Relaxed structures from a DFT study of one Kr atom in organosilicate glass (SiCOH) with one methyl group to three Si (modelled as Si30C10O55H30)

They can include metastable forms, forms that only their symmetry keeps from distorting, and reference structures, such as a clean host or a free molecule. Many lattices were held, and may come from another functional. Learned potentials proposed many of the starting structures, and made any amorphous part.

A cell of the film with one added Kr (10 C, 30 H, 1 Kr, 55 O and 30 Si atoms), relaxed in r2SCAN+rVV10:
126
Lattice="12.0068 0.1741 -0.2064 0.1736 11.9403 -0.0098 -0.2065 -0.0116 12.2432" pbc="T T T"
H 2.732 0.521 0.045
O 8.907 2.006 0.012
C 11.214 0.344 0.062
H 2.773 9.377 0.128
O 8.791 8.696 0.172
O 8.713 11.331 0.249
H 11.863 1.189 0.308
O 6.726 3.484 0.294
O 6.5 9.998 0.375
Si 8.324 3.446 0.465
H 11.811 11.378 0.499
Si 9.505 0.634 0.648
Si 3.094 4.971 0.554
Si 8.053 9.976 0.826
Si 5.058 9.532 0.947
O 3.536 6.27 1.397
O 2.475 3.885 1.584
O 5.331 8.126 1.724
O 8.705 3.745 1.994
O 4.593 10.615 2.08
O 9.459 0.768 2.276
H 1.667 0.922 2.307
O 4.408 2.265 2.301
O 8.236 9.874 2.433
Si 4.558 6.92 2.454
O 6.862 1.233 2.721
Si 2.978 2.927 2.787
O 5.66 5.835 2.936
H 11.51 9.01 3.036
C 1.716 1.638 3.134
H 0.719 2.068 3.268
Si 8.342 1.034 3.408
Si 5.435 1.625 3.376
H 11.331 4.128 3.386
Si 8.905 3.864 3.596
H 0.478 10.281 3.574
H 10.528 5.673 3.661
O 3.732 7.469 3.729
Si 4.833 10.738 3.675
C 11.732 9.776 3.786
H 1.972 1.087 4.045
C 10.535 4.617 3.957
Si 7.849 10.193 3.969
H 10.823 10.356 3.963
O 4.695 0.356 4.055
O 3.324 3.795 4.145
O 6.242 10.074 4.127
O 8.749 2.358 4.226
O 7.703 4.733 4.218
Si 6.426 5.674 4.359
O 8.401 11.673 4.36
O 3.633 10.018 4.47
O 5.647 2.665 4.596
H 11.106 2.118 4.941
O 6.953 7.104 4.852
Si 3.407 8.478 4.946
H 10.793 4.573 5.018
O 8.524 9.161 5.009
H 11.839 0.513 5.091
Si 4.548 3.689 5.221
O 5.34 5.086 5.424
O 1.871 8.318 5.363
Si 0.356 8.858 5.548
C 11.255 1.275 5.615
H 10.274 0.848 5.845
O 11.492 7.728 5.791
Si 7.857 7.955 5.871
O 4.38 8.168 6.185
O 9.046 7.093 6.538
O 4.017 3.177 6.647
O 0.335 9.987 6.731
O 1.578 2.234 6.979
Si 10.608 7.049 6.953
O 6.881 8.506 7.022
O 3.654 0.601 7.119
O 11.019 5.492 7.19
Si 0.119 1.599 7.345
Kr 2.337 5.804 7.277
Si 3.119 2.106 7.442
Si 5.312 8.668 7.417
O 5.095 10.267 7.659
O 11.31 2.932 7.96
O 2.534 10.468 8.123
Si 0.923 10.615 8.099
Si 3.942 11.277 8.122
O 0.34 0.245 8.265
O 10.832 7.89 8.319
Si 11.157 4.462 8.447
H 5.002 6.613 8.666
H 8.266 9.337 8.697
C 4.888 7.675 8.898
O 3.24 2.351 9.04
H 5.273 4.348 9.073
H 3.842 7.843 9.176
O 0.349 9.759 9.348
O 9.836 4.653 9.382
H 6.879 3.715 9.456
O 0.438 4.717 9.559
Si 11.653 8.544 9.558
O 4.253 11.867 9.605
C 8.068 9.559 9.746
H 5.521 7.905 9.759
C 6.044 4.306 9.851
H 6.987 9.526 9.902
H 8.385 10.589 9.945
H 6.411 5.32 10.037
Si 3.639 1.357 10.291
O 0.741 7.28 10.273
O 8.823 6.861 10.515
O 10.599 8.832 10.741
Si 9.615 5.473 10.775
Si 0.521 5.756 10.81
H 1.399 0.585 10.918
Si 9.01 8.449 10.859
O 4.897 2.005 11.072
H 11.02 0.202 11.217
H 3.6 10.171 11.173
C 2.218 1.106 11.422
Si 5.384 3.53 11.381
O 11.096 5.819 11.375
H 3.658 8.412 11.371
H 1.835 2.064 11.79
O 8.784 4.576 11.794
O 1.728 5.381 11.773
C 3.558 9.36 11.904
O 4.121 4.372 11.962

A cell of the film with one added Kr (10 C, 30 H, 1 Kr, 55 O and 30 Si atoms), relaxed in r2SCAN+rVV10:
126
Lattice="12.0068 0.1741 -0.2064 0.1736 11.9403 -0.0098 -0.2065 -0.0116 12.2432" pbc="T T T"
H 2.621 0.453 0.006
O 9.134 1.976 -0.039
O 6.853 3.295 0.032
H 2.768 9.567 0.084
O 8.968 8.778 0.195
C 11.376 11.979 0.21
O 8.587 11.38 0.279
Si 8.422 3.377 0.352
O 6.532 9.811 0.396
H 11.939 0.81 0.463
Si 3.168 4.919 0.482
Si 9.513 0.571 0.682
H 11.65 11.057 0.733
Si 8.074 9.958 0.852
Si 5.03 9.599 0.968
O 3.558 6.271 1.274
O 2.479 3.912 1.549
O 8.624 3.69 1.914
O 5.07 8.294 1.938
O 4.696 10.821 2.002
O 9.382 0.777 2.294
H 1.609 0.992 2.353
O 4.356 2.281 2.38
Si 4.398 6.94 2.47
O 8.245 9.869 2.464
O 6.773 1.251 2.818
Si 2.933 2.989 2.8
O 5.575 5.933 2.938
H 11.633 8.991 2.928
C 1.642 1.733 3.158
H 0.647 2.176 3.254
H 11.241 4.214 3.281
Si 8.279 1.054 3.435
Si 5.345 1.625 3.482
Si 8.826 3.875 3.51
H 10.393 5.738 3.533
H 0.525 10.297 3.523
Si 4.809 10.752 3.621
O 3.446 7.313 3.725
C 11.768 9.774 3.681
C 10.433 4.689 3.847
H 10.829 10.328 3.77
Si 7.822 10.21 3.991
O 4.604 0.338 4.13
H 1.872 1.208 4.091
O 3.271 3.891 4.139
O 7.589 4.714 4.097
O 6.212 10.098 4.113
O 8.711 2.396 4.21
Si 6.375 5.716 4.33
O 3.577 9.924 4.251
O 8.372 11.69 4.386
O 5.514 2.657 4.719
O 6.995 7.097 4.842
H 11.036 2.149 4.901
H 10.696 4.669 4.907
Si 3.307 8.444 4.877
H 11.77 0.541 5.018
O 8.481 9.195 5.059
Si 4.46 3.775 5.254
O 5.307 5.143 5.417
O 1.819 8.385 5.461
Si 0.281 8.895 5.5
C 11.192 1.295 5.56
O 11.401 7.766 5.702
H 10.216 0.864 5.795
Si 7.829 7.969 5.902
O 4.376 8.17 6.042
O 9.018 7.144 6.613
O 3.863 3.376 6.697
O 0.156 10.033 6.669
O 1.537 2.199 6.915
Si 10.604 7.076 6.918
O 6.807 8.475 7.035
O 3.735 0.743 7.051
O 11.023 5.513 7.084
Si 0.067 1.604 7.287
Si 5.224 8.699 7.321
Si 3.066 2.181 7.426
O 5.044 10.316 7.493
O 2.477 10.577 7.792
O 11.298 2.961 7.897
Si 0.874 10.651 7.979
Si 3.9 11.34 7.954
O 0.252 0.258 8.226
O 10.937 7.878 8.287
Si 11.201 4.502 8.35
H 4.82 6.709 8.667
H 8.373 9.306 8.708
C 4.66 7.784 8.805
O 3.128 2.339 9.039
H 5.005 4.278 9.016
H 3.587 7.946 8.965
H 6.483 3.321 9.099
O 9.919 4.704 9.332
O 0.486 9.743 9.264
O 0.528 4.778 9.384
Si 11.768 8.549 9.51
O 4.1 11.813 9.498
C 5.882 4.067 9.634
H 6.481 4.977 9.71
H 5.188 8.094 9.708
C 8.12 9.49 9.754
H 7.053 9.288 9.88
H 8.276 10.554 9.965
Si 3.521 1.284 10.244
O 0.844 7.284 10.245
O 9.029 6.887 10.569
Si 0.653 5.729 10.701
O 10.731 8.898 10.696
Si 9.762 5.463 10.764
H 1.279 0.524 10.884
Si 9.158 8.483 10.878
O 4.807 1.863 11.036
H 3.689 10.151 11.093
Si 5.385 3.37 11.268
O 11.27 5.734 11.331
C 2.106 1.038 11.383
H 11.229 11.767 11.379
H 3.593 8.42 11.462
O 1.895 5.287 11.588
H 1.737 2.002 11.751
O 8.912 4.552 11.758
C 3.561 9.424 11.898
O 4.227 4.241 12.008
Kr 6.309 6.634 11.975

A cell of the film with one added Kr (10 C, 30 H, 1 Kr, 55 O and 30 Si atoms), relaxed in r2SCAN+rVV10:
126
Lattice="11.9281 0.253 0.5191 0.2599 12.0237 -0.0703 0.5195 -0.0606 11.5323" pbc="T T T"
O 8.05 9.719 0.294
Si 4.707 11.104 0.409
O 6.235 11.64 0.408
C 0.604 9.72 0.462
O 1.065 1.062 0.591
H 11.817 10.717 0.613
H 12.102 8.978 0.823
O 3.487 0.193 1.113
H 7.037 4.407 1.119
O 8.523 7.31 1.122
Si 9.04 5.775 1.189
O 5.171 7.209 1.191
O 4.275 3.017 1.339
O 4.603 9.756 1.28
O 12.025 3.738 1.393
Si 11.965 5.348 1.611
Si 8.204 8.801 1.62
Si 2.075 0.619 1.769
C 7.79 4.627 1.885
O 10.453 5.758 2.008
Si 5.254 8.533 2.111
H 8.256 3.675 2.162
Si 0.993 9.961 2.244
O 1.028 5.534 2.269
H 9.927 0.443 2.356
O 6.808 8.83 2.449
O 9.384 9.365 2.545
O 1.69 11.42 2.519
O 2.005 8.81 2.749
O 2.373 1.857 2.763
Si 3.635 2.889 2.825
H 7.279 5.031 2.763
H 8.322 0.307 3.07
H 6.127 11.522 3.19
C 9.648 12.16 3.185
O 3.108 4.319 3.327
O 4.459 8.27 3.479
Si 9.996 10.412 3.628
Si 1.837 5.28 3.66
O 11.598 10.149 3.702
H 4.454 11.298 3.73
O 4.769 2.346 3.816
Si 2.897 8.219 3.968
H 9.698 0.788 4.081
C 5.465 11.561 4.062
O 2.444 6.681 4.197
H 0.345 3.572 4.6
H 7.583 1.816 4.651
H 5.797 10.792 4.769
Si 5.234 1.213 4.902
C 0.761 4.525 4.945
Kr 8.783 6.572 4.935
H 5.358 6.406 5.072
O 9.38 10.059 5.08
H 6.133 4.836 5.343
H 2.797 10.269 5.3
H 4.374 4.971 5.383
C 6.906 1.711 5.503
C 2.786 9.195 5.517
H 0.394 0.489 5.627
H 11.855 5.438 5.726
C 5.303 5.479 5.652
H 1.333 4.33 5.86
H 6.883 2.676 6.017
O 4.123 1.229 6.12
H 1.896 8.975 6.11
H 3.66 8.976 6.138
H 7.344 0.98 6.193
H 11.744 8.687 6.269
C 0.449 0.555 6.72
Si 9.717 9.982 6.66
H 0.909 1.51 6.98
H 10.504 7.69 7.037
C 10.962 8.682 7.035
H 1.371 11.78 7.002
O 10.197 11.431 7.195
Si 5.383 5.796 7.446
O 8.282 9.665 7.356
Si 3.967 1.321 7.71
O 9.802 1.986 7.72
O 6.838 6.432 7.85
O 4.216 6.832 7.926
Si 10.708 0.636 7.968
H 11.431 8.83 8.014
O 2.835 2.422 8.082
O 5.876 10.453 8.058
O 5.202 4.406 8.301
O 3.747 11.922 8.264
O 5.381 1.774 8.381
O 7.575 3.287 8.387
Si 7.316 9.939 8.592
O 9.945 4.419 8.709
O 3.542 9.297 8.665
Si 9.126 3.025 8.752
Si 6.054 3.158 8.894
Si 4.469 10.608 8.858
O 1.975 4.693 9.048
Si 3.535 7.732 9.083
Si 7.435 7.004 9.241
O 9.035 6.817 9.277
O 1.993 7.29 9.301
Si 2.305 3.158 9.411
O 7.067 8.564 9.407
O 11.622 6.314 9.491
O 10.753 0.414 9.603
O 7.947 11.007 9.634
Si 10.137 5.701 9.677
Si 1.158 5.955 9.658
O 0.957 2.442 9.96
O 9.17 2.4 10.249
O 4.758 10.766 10.43
O 5.985 3.179 10.518
O 6.702 6.243 10.476
O 4.37 7.56 10.464
O 3.372 3.017 10.622
Si 10.009 1.152 10.846
O 9.925 5.237 11.203
Si 8.136 11.096 11.243
O 1.008 5.786 11.258
Si 5.323 6.546 11.289
Si 4.68 3.571 11.4
H 2.026 9.729 11.375
Si 0.578 2.09 11.503
O 4.525 5.17 11.502
O 9.025 0.148 11.629
O 11.036 1.683 11.973

A cell of the film with one added Kr (10 C, 30 H, 1 Kr, 55 O and 30 Si atoms), relaxed in r2SCAN+rVV10:
126
Lattice="11.9281 0.253 0.5191 0.2599 12.0237 -0.0703 0.5195 -0.0606 11.5323" pbc="T T T"
O 7.821 9.72 0.311
H 0.284 8.79 0.368
Si 4.686 11.138 0.402
O 6.184 11.763 0.352
Si 11.939 2.41 0.532
C 0.731 9.774 0.54
H 12.003 10.784 0.619
O 0.956 1.05 0.698
O 3.415 0.201 1.069
O 8.618 7.408 1.138
O 5.114 7.241 1.196
Si 9.077 5.857 1.251
O 4.654 9.815 1.319
O 4.37 3.008 1.355
O 11.98 3.753 1.421
H 6.888 4.797 1.514
Si 11.989 5.362 1.642
Si 8.151 8.861 1.64
Si 2.052 0.642 1.811
C 7.824 4.809 2.081
O 10.499 5.832 2.054
Si 5.233 8.547 2.138
H 8.18 3.776 2.161
H 10.058 0.628 2.282
O 1.084 5.506 2.286
Si 0.98 10.031 2.338
O 6.792 8.756 2.522
O 9.297 9.584 2.496
O 1.73 11.461 2.637
O 2.408 1.904 2.754
Si 3.701 2.894 2.83
H 8.407 0.604 2.883
O 1.895 8.834 2.911
C 9.443 0.368 3.143
H 7.604 5.177 3.088
H 6.111 11.469 3.234
O 3.198 4.337 3.325
O 4.404 8.304 3.488
Si 9.931 10.641 3.56
Si 1.896 5.251 3.675
O 11.515 10.292 3.689
H 4.418 11.285 3.736
O 4.805 2.319 3.836
H 9.742 1.006 3.983
Si 2.87 8.213 4.045
C 5.427 11.525 4.088
O 2.459 6.659 4.238
H 0.472 3.472 4.584
H 7.606 1.65 4.71
H 5.728 10.751 4.804
Si 5.228 1.175 4.929
C 0.843 4.438 4.943
O 9.249 10.4 5.008
H 5.41 6.425 5.079
H 4.472 4.947 5.317
H 6.235 4.882 5.356
H 2.811 10.217 5.44
C 6.904 1.622 5.549
H 0.395 0.529 5.62
C 5.366 5.486 5.638
C 2.795 9.137 5.623
H 11.909 5.314 5.723
H 1.415 4.258 5.86
H 11.594 8.67 5.856
H 6.92 2.609 6.017
H 10.136 7.69 6.04
O 4.104 1.22 6.136
H 1.906 8.904 6.217
H 3.672 8.893 6.227
H 7.287 0.901 6.278
C 10.718 8.503 6.492
Si 9.671 10.015 6.526
C 0.458 0.626 6.71
H 0.852 1.617 6.943
H 1.435 11.905 7
O 8.266 9.741 7.295
O 10.368 11.282 7.258
Si 5.383 5.774 7.439
H 11.054 8.168 7.475
Si 3.965 1.286 7.729
O 9.736 1.876 7.711
O 6.833 6.396 7.871
O 4.208 6.807 7.907
Si 10.741 0.595 7.976
O 2.839 2.378 8.133
O 5.853 10.379 8.062
O 7.56 3.275 8.341
O 5.183 4.374 8.275
O 3.749 11.881 8.271
O 5.383 1.738 8.391
Si 7.326 9.933 8.564
Si 9.082 2.929 8.75
O 3.507 9.264 8.674
O 9.967 4.281 8.798
Si 6.047 3.137 8.874
Si 4.454 10.559 8.866
O 2.031 4.651 9.106
Si 3.515 7.695 9.069
Si 7.462 6.965 9.246
O 9.049 6.696 9.268
O 1.976 7.242 9.279
O 7.172 8.542 9.367
Si 2.334 3.112 9.47
O 11.635 6.176 9.514
O 10.8 0.438 9.617
O 7.914 11.023 9.613
Si 10.14 5.594 9.727
Si 1.174 5.9 9.679
O 0.979 2.415 10.018
Kr 11.021 9.308 10.024
O 9.042 2.277 10.234
O 4.356 7.529 10.446
O 4.747 10.71 10.439
O 6.008 3.18 10.498
O 6.714 6.266 10.509
O 3.403 2.967 10.682
Si 9.984 1.115 10.847
Si 8.068 11.119 11.225
O 9.906 5.226 11.281
O 1.036 5.786 11.284
Si 5.316 6.546 11.296
Si 4.726 3.552 11.415
O 4.55 5.151 11.513
H 2.203 9.738 11.529
O 9.315 12.078 11.56
O 10.972 1.738 11.959

A cell of the film with one added Kr (10 C, 30 H, 1 Kr, 55 O and 30 Si atoms), relaxed in r2SCAN+rVV10:
126
Lattice="11.9281 0.253 0.5191 0.2599 12.0237 -0.0703 0.5195 -0.0606 11.5323" pbc="T T T"
O 4.09 5.362 0.158
Si 4.704 11.179 0.24
O 6.222 11.751 0.259
C 0.544 9.159 0.481
O 3.408 0.332 0.647
O 1.095 1.481 0.918
O 11.372 3.689 0.93
O 5.239 7.463 1.143
H 11.805 8.546 1.063
O 4.554 9.995 1.324
Si 11.861 5.15 1.436
Si 9.064 5.958 1.356
O 8.579 7.492 1.438
O 4.006 3.16 1.559
Si 8.08 8.998 1.616
Si 2.169 0.554 1.668
H 6.885 4.917 1.752
O 1.068 4.706 2.022
O 10.558 5.899 2.035
O 1.801 11.183 2.036
H 8.208 3.78 2.057
Si 5.204 8.746 2.12
Si 0.905 9.834 2.15
C 7.888 4.82 2.182
O 9.224 9.923 2.244
H 9.961 0.957 2.358
O 6.74 9.048 2.536
H 8.338 0.852 3.046
O 2.717 1.342 2.965
Si 3.623 2.688 3.061
O 1.704 8.769 3.066
C 9.39 0.605 3.218
O 2.693 6.366 3.212
H 7.817 5.035 3.253
H 6.606 11.722 3.329
Si 1.77 5.055 3.445
O 4.317 8.433 3.422
Si 9.902 10.831 3.407
O 11.482 10.477 3.47
O 2.76 3.822 3.81
Si 2.829 7.874 3.805
H 4.95 11.342 3.813
O 4.949 2.386 3.911
H 9.729 1.147 4.109
C 5.922 11.684 4.184
H 7.754 2.306 4.837
C 0.495 5.237 4.758
O 9.248 10.359 4.811
H 6.305 10.931 4.88
Si 5.515 1.324 5.033
H 11.796 6.37 5.102
H 5.178 6.185 5.172
H 11.769 4.61 5.27
Kr 2.5 11.032 5.266
H 5.966 4.62 5.381
H 4.218 4.74 5.55
C 2.663 7.818 5.635
H 0.446 1.289 5.74
C 7.117 1.982 5.665
H 0.929 5.318 5.759
C 5.16 5.257 5.754
H 11.664 8.851 5.886
H 2.786 6.792 5.987
H 1.697 8.178 5.995
H 3.438 8.421 6.111
H 7.668 1.222 6.229
O 4.411 1.267 6.257
H 6.986 2.839 6.331
H 10.302 7.84 6.402
Si 9.71 10.206 6.352
C 10.833 8.778 6.596
C 0.335 1.241 6.827
O 10.412 11.598 6.815
O 8.313 9.976 7.139
H 1.186 0.703 7.243
Si 5.376 5.62 7.529
H 11.239 8.728 7.612
H 12.299 2.52 7.728
Si 10.662 0.764 7.845
Si 4.121 1.307 7.829
O 9.566 1.988 7.814
O 6.871 6.222 7.794
O 5.839 10.471 7.846
O 4.296 6.724 8.04
O 3.023 2.447 8.156
O 3.766 11.92 8.303
Si 7.301 9.998 8.359
O 5.193 4.303 8.484
O 3.548 9.235 8.538
O 5.486 1.684 8.646
Si 4.486 10.542 8.746
O 7.577 3.346 8.826
O 1.794 4.593 8.939
Si 9.13 2.993 8.997
O 9.996 4.356 8.952
O 7.08 8.547 9.018
Si 7.419 6.985 9.112
Si 3.535 7.698 9.07
Si 6.038 3.111 9.194
O 9.014 6.802 9.199
O 2 7.214 9.233
O 10.679 0.212 9.396
Si 2.323 3.143 9.421
O 7.873 10.995 9.498
Si 1.129 5.911 9.616
O 11.562 6.379 9.56
Si 10.09 5.749 9.774
O 1.101 2.194 9.908
O 4.902 10.559 10.3
O 9.373 2.256 10.424
O 6.658 6.393 10.422
O 4.284 7.624 10.507
O 3.262 3.282 10.733
Si 10.108 0.852 10.77
O 5.86 3.159 10.803
Si 8.049 11.022 11.101
O 1.072 5.695 11.218
O 9.778 5.475 11.327
Si 5.329 6.685 11.314
H 1.985 8.775 11.52
O 9.346 11.897 11.459
Si 4.559 3.697 11.609
O 8.234 9.517 11.67
O 11.295 1.115 11.826
Si 12.462 2.218 11.93
H 12.508 10.106 11.901

A cell of the film with one added Kr (10 C, 30 H, 1 Kr, 55 O and 30 Si atoms), relaxed in r2SCAN+rVV10:
126
Lattice="11.9281 0.253 0.5191 0.2599 12.0237 -0.0703 0.5195 -0.0606 11.5323" pbc="T T T"
Si 4.728 11.079 0.394
O 6.251 11.632 0.381
C 0.651 9.719 0.468
O 1.062 1.017 0.624
H 11.888 10.729 0.601
H 12.13 8.985 0.826
O 3.502 0.163 1.094
O 8.592 7.309 1.133
H 6.986 4.5 1.198
Si 9.059 5.76 1.215
O 5.189 7.177 1.196
O 4.367 2.959 1.326
O 4.64 9.732 1.268
O 12.037 3.696 1.409
Si 11.98 5.302 1.649
Si 8.22 8.794 1.61
Si 2.106 0.591 1.778
C 7.769 4.678 1.941
O 10.468 5.715 2.039
Si 5.277 8.507 2.107
H 8.186 3.703 2.217
H 10.027 0.497 2.339
O 1.024 5.465 2.331
Si 1.014 9.952 2.256
O 6.832 8.788 2.453
O 9.386 9.428 2.506
O 1.742 11.394 2.55
O 2.428 1.843 2.749
Si 3.706 2.858 2.804
H 7.304 5.119 2.827
O 1.994 8.776 2.768
H 8.392 0.386 2.981
C 9.445 0.198 3.214
H 6.126 11.473 3.194
O 3.195 4.31 3.261
O 4.471 8.266 3.472
Si 10.006 10.468 3.593
Si 1.914 5.226 3.674
O 11.601 10.167 3.691
H 4.446 11.266 3.721
O 4.816 2.313 3.821
Si 2.914 8.192 3.97
H 9.73 0.845 4.052
C 5.457 11.517 4.06
O 2.493 6.645 4.193
H 7.619 1.686 4.681
H 0.499 3.49 4.694
H 5.777 10.743 4.767
Si 5.249 1.165 4.906
C 0.967 4.422 5.028
O 9.354 10.142 5.036
H 5.424 6.407 5.077
H 6.153 4.811 5.332
H 2.822 10.233 5.316
Kr 9.166 4.898 5.366
H 4.399 4.994 5.353
C 6.925 1.622 5.524
C 2.794 9.157 5.525
H 0.429 0.443 5.627
C 5.337 5.472 5.641
H 1.64 4.179 5.86
H 12.112 5.332 5.937
H 6.928 2.597 6.017
O 4.129 1.201 6.117
H 1.889 8.944 6.101
H 7.326 0.889 6.233
H 11.707 8.611 6.151
H 3.653 8.922 6.159
H 10.346 7.595 6.649
Si 9.716 9.948 6.602
C 0.49 0.524 6.718
C 10.867 8.538 6.85
H 0.93 1.492 6.965
H 1.429 11.766 7.005
O 10.288 11.33 7.22
O 8.283 9.662 7.313
Si 5.41 5.76 7.44
Si 3.987 1.28 7.709
O 9.826 1.909 7.718
O 6.867 6.387 7.849
O 4.237 6.784 7.935
H 11.26 8.491 7.87
Si 10.756 0.573 7.973
O 5.883 10.397 8.048
O 2.863 2.384 8.099
O 5.233 4.357 8.273
O 3.764 11.878 8.254
O 5.409 1.726 8.369
O 7.61 3.238 8.358
Si 7.335 9.906 8.567
Si 9.151 2.953 8.749
O 9.99 4.337 8.748
O 3.551 9.249 8.669
Si 6.088 3.112 8.869
Si 4.481 10.561 8.85
O 2.016 4.649 9.097
Si 3.554 7.685 9.091
Si 7.472 6.96 9.235
O 9.069 6.745 9.274
O 2.014 7.241 9.326
Si 2.343 3.109 9.437
O 7.123 8.526 9.38
O 11.65 6.247 9.533
O 10.802 0.368 9.609
O 7.96 10.982 9.609
Si 10.162 5.632 9.704
Si 1.187 5.906 9.701
O 0.995 2.394 9.982
O 9.162 2.316 10.239
O 4.776 10.726 10.42
O 6.031 3.144 10.492
O 6.736 6.219 10.481
O 4.397 7.52 10.468
O 3.418 2.958 10.641
Si 10.033 1.094 10.843
O 9.927 5.189 11.235
Si 8.144 11.06 11.218
O 1.039 5.751 11.304
Si 5.354 6.509 11.292
Si 4.738 3.522 11.393
H 2.086 9.703 11.398
Si 0.591 2.049 11.519
O 4.571 5.122 11.5
O 9.323 12.097 11.553
O 8.535 9.609 11.795
O 11.046 1.656 11.967
